Relaxed structures from a DFT study of a Ga dangling bond (backed by three N) near the interface of Al2SiO5 on GaN(0001)

They can include metastable forms and reference structures, such as a clean host or a free molecule. Learned potentials proposed many of the starting structures, and made any amorphous part.

A reaction's end (Al30Ga75H5N75O76Si15, charge +1), relaxed in HSE06:
276
Lattice="11.4785 0 0 -0.4415 11.47 0 0.5053 -0.5656 23.5528" pbc="T T T"
N 3.583 0.927 0.041
N 0.466 1.666 0.075
N 2.694 3.967 0.101
N 8.07 5.554 0.093
N 10.278 7.849 0.081
N 7.232 8.604 0.068
N 0.988 10.139 0.057
N 9.375 10.872 0.092
Ga 8.454 0.727 0.5
Ga 5.381 1.495 0.498
Ga 3.632 7.536 0.543
Ga 7.569 3.733 0.551
Ga 4.506 4.516 0.586
Ga 1.418 5.301 0.638
Ga 9.87 6.009 0.625
Ga 6.689 6.824 0.638
Ga 5.844 9.835 0.571
Ga 2.812 10.56 0.599
Ga 2.24 2.196 0.697
Ga 10.682 3.006 0.652
Ga 0.582 8.334 0.666
Ga 8.932 9.083 0.737
Ga -0.338 11.382 0.727
N 8.466 0.69 2.489
N 5.393 1.447 2.483
N 7.594 3.742 2.523
N 3.611 7.563 2.542
N 5.843 9.882 2.541
N 2.289 2.194 2.623
N 10.685 2.983 2.6
N 4.507 4.499 2.56
N 1.423 5.297 2.592
N 9.821 6.043 2.585
N 6.718 6.812 2.598
N 0.556 8.335 2.602
N 2.753 10.62 2.563
N -0.352 11.381 2.647
N 8.942 9.102 2.656
Ga 6.709 0.19 3.168
Ga 3.641 0.927 3.195
Ga 0.524 1.705 3.248
Ga 8.905 2.471 3.172
Ga 5.829 3.23 3.161
Ga 2.747 3.999 3.193
Ga 11.139 4.769 3.215
Ga 8.041 5.526 3.184
Ga 4.939 6.289 3.171
Ga 1.88 7.064 3.235
Ga 10.269 7.819 3.239
Ga 7.151 8.595 3.211
Ga 4.074 9.341 3.175
Ga 1 10.118 3.236
Ga 9.344 10.901 3.23
N 6.713 0.186 5.136
N 8.918 2.468 5.134
N 5.829 3.232 5.126
N 8.043 5.526 5.149
N 4.94 6.291 5.136
N 4.066 9.353 5.146
N 3.627 0.934 5.158
N 0.534 1.701 5.198
N 2.739 3.991 5.156
N 11.138 4.762 5.166
N 1.864 7.065 5.185
N 10.261 7.833 5.197
N 7.152 8.597 5.175
N 0.984 10.123 5.189
N 9.358 10.893 5.186
Ga 11.574 -0.083 5.815
Ga 8.472 0.699 5.784
Ga 5.385 1.459 5.774
Ga 2.308 2.213 5.803
Ga 10.681 2.98 5.781
Ga 7.591 3.738 5.761
Ga 4.505 4.511 5.765
Ga 1.428 5.272 5.788
Ga 9.812 6.035 5.772
Ga 6.7 6.797 5.758
Ga 3.639 7.569 5.79
Ga 0.555 8.345 5.821
Ga 8.919 9.102 5.797
Ga 5.819 9.873 5.779
Ga 2.752 10.623 5.812
N 8.482 0.701 7.743
N 5.375 1.465 7.727
N 10.688 2.979 7.737
N 7.592 3.737 7.721
N 4.496 4.511 7.724
N 1.429 5.275 7.74
N 9.825 6.038 7.728
N 6.693 6.794 7.72
N 3.64 7.565 7.741
N 5.81 9.876 7.743
N 11.567 -0.086 7.789
N 2.301 2.207 7.778
N 0.564 8.36 7.787
N 8.92 9.099 7.79
N 2.74 10.619 7.782
Ga 6.703 0.203 8.341
Ga 11.151 4.756 8.349
Ga 8.041 5.532 8.3
Ga 10.285 7.811 8.336
Ga 7.112 8.575 8.322
Ga 3.633 0.926 8.403
Ga 0.522 1.708 8.384
Ga 8.928 2.486 8.37
Ga 5.813 3.25 8.357
Ga 2.746 4.005 8.384
Ga 4.93 6.276 8.394
Ga 1.889 7.052 8.377
Ga 4.053 9.329 8.418
Ga 9.351 10.909 8.374
Ga 0.986 10.146 8.46
N 8.064 5.547 10.232
N 6.701 0.227 10.269
N 8.943 2.496 10.336
N 5.806 3.268 10.307
N 11.161 4.759 10.304
N 1.885 7.05 10.31
N 10.291 7.822 10.332
N 7.114 8.563 10.307
N 3.631 0.918 10.377
N 0.496 1.699 10.351
N 2.729 4.007 10.356
N 4.928 6.255 10.36
N 4.056 9.295 10.374
N 9.309 10.887 10.406
N 0.968 10.178 10.476
Ga 8.892 9.063 10.649
Ga 5.391 1.474 10.937
Ga 2.281 2.209 10.883
Ga 7.586 3.791 10.852
Ga 9.819 6.013 10.85
Ga 6.697 6.75 10.886
Ga 0.604 8.333 10.932
Ga 5.809 9.9 10.899
Ga 8.415 0.737 10.967
Ga 10.696 3.009 10.977
Ga 4.483 4.499 11.042
Ga 1.426 5.3 10.961
Ga 11.501 -0.045 11.052
Ga 3.625 7.52 11.11
Ga 2.806 10.598 11.108
H 8.527 8.138 12.492
H 9.272 8.265 12.546
O 5.991 10.323 12.612
O 2.221 2.094 12.742
O 7.556 3.839 12.703
O 9.791 5.68 12.7
O 6.906 6.469 12.682
O 0.973 8.181 12.727
O 8.331 1.083 12.832
O 5.449 1.818 12.797
O 11.077 0.382 12.893
O 11.096 3.161 12.879
O 4.15 4.154 12.912
O 1.177 5.449 12.858
O 3.56 7.061 12.881
O 3.278 10.432 12.872
Al 7.1 2.266 13.421
Al 0.608 1.784 13.52
Al 11.134 4.83 13.497
Al 8.197 5.414 13.517
Al 3.852 2.232 13.601
Al 2.164 6.627 13.795
Al 9.496 0.183 13.88
O 8.168 10.041 13.917
Si 6.471 10.064 14.086
Si 0.551 8.797 14.157
Al 6.373 7.038 14.308
O 10.467 8.844 14.339
Si 4.286 4.749 14.444
O 1.326 10.175 14.445
Si 2.858 10.785 14.371
O 3.434 0.884 14.628
O 5.968 8.644 14.634
O 8.142 7.039 14.658
O 5.583 5.577 14.805
O 8.788 4.475 14.873
Al 8.848 8.638 14.896
O 7.124 2.412 15.088
O 4.098 3.239 15.13
O 2.971 5.507 15.102
O 1.14 7.517 15.051
O 6.538 -0.298 15.163
O 0.771 1.722 15.19
O 11.207 5.241 15.269
O 9.703 0.745 15.457
O 3.572 10.283 15.818
Si 9.783 4.751 16.039
Al 0.116 6.746 16.436
O 8.664 9.35 16.402
Al 5.644 -0.379 16.641
Al 1.104 0.861 16.585
Si 6.698 2.44 16.587
O 5.337 1.512 16.828
Al 3.674 2.401 16.755
O 10.116 3.365 16.859
O 0.803 10.612 16.875
Al 9.508 1.35 17.014
O 1.771 3.519 16.979
Al 2.788 5.041 16.982
O 9.715 6.108 16.963
O 6.611 3.888 17.232
O 2.729 0.995 17.3
O 11.174 8.189 17.321
O 1.48 6.195 17.421
Al 2.681 10.644 17.374
O 7.797 1.616 17.539
Al 0.238 3.248 17.714
O 4.022 3.884 17.747
O 3.903 6.6 17.698
O 6.721 6.773 17.744
Si 8.169 9.726 17.839
O 6.556 10.134 17.77
O 11.325 1.395 17.882
Si 0.414 9.437 17.942
Al 8.44 6.722 18.238
O 2.039 9.055 18.169
O 4.235 10.796 18.191
O 9.38 -0.26 18.255
Si 5.33 6.893 18.531
Al 2.434 7.332 18.457
Al 5.57 4.081 18.609
O 8.479 8.441 18.777
O 11.318 4.108 19.163
Al 5.451 10.056 19.217
O 11.257 10.192 19.183
Al 10.776 0.154 19.262
O 8.838 5.308 19.28
O 4.974 8.302 19.265
Al 7.547 1.726 19.404
O 9.17 2.546 19.471
O 6.202 2.813 19.649
O 5.384 5.584 19.559
Si 9.77 4.089 19.674
O 7.095 0.076 19.98
O 2.071 6.963 20.055
O 10.695 0.903 20.909
O 5.345 10.016 21.079
O 1.738 -0.374 21.316
O 1.42 2.573 21.331
O 10.134 3.818 21.3
O 2.321 4.731 21.328
O 9.387 7.303 21.32
O 7.665 1.979 21.353
O 4.609 2.627 21.424
O 6.346 7.494 21.365
O 2.919 9.036 21.386
O 8.028 9.837 21.352
Al 9.44 2.145 21.538
Si 6.24 2.937 21.522
O 6.689 4.48 21.512
Al 5.66 5.874 21.523
O 0.299 6.038 21.494
Si 2.405 6.361 21.506
O 4.043 6.68 21.517
O 0.224 8.653 21.472
Si 6.749 10.789 21.484
Al 0.466 4.238 21.6
Al 4.601 8.436 21.553
Al 7.923 8.127 21.726
Al 0.835 0.995 21.773
Al 3.051 3.213 21.808
Si 1.513 9.592 21.834
Si 10.872 7.32 21.877
H 4.035 0.364 22.575
H 8.536 5.004 22.627
H 9.887 10.224 22.628
N 7.174 -0.346 23.258
N 9.465 1.933 23.437
N 6.314 2.691 23.427
N 2.311 6.527 23.385
N 11.688 4.175 23.534
N 5.47 5.718 23.546
N 4.625 8.742 23.512
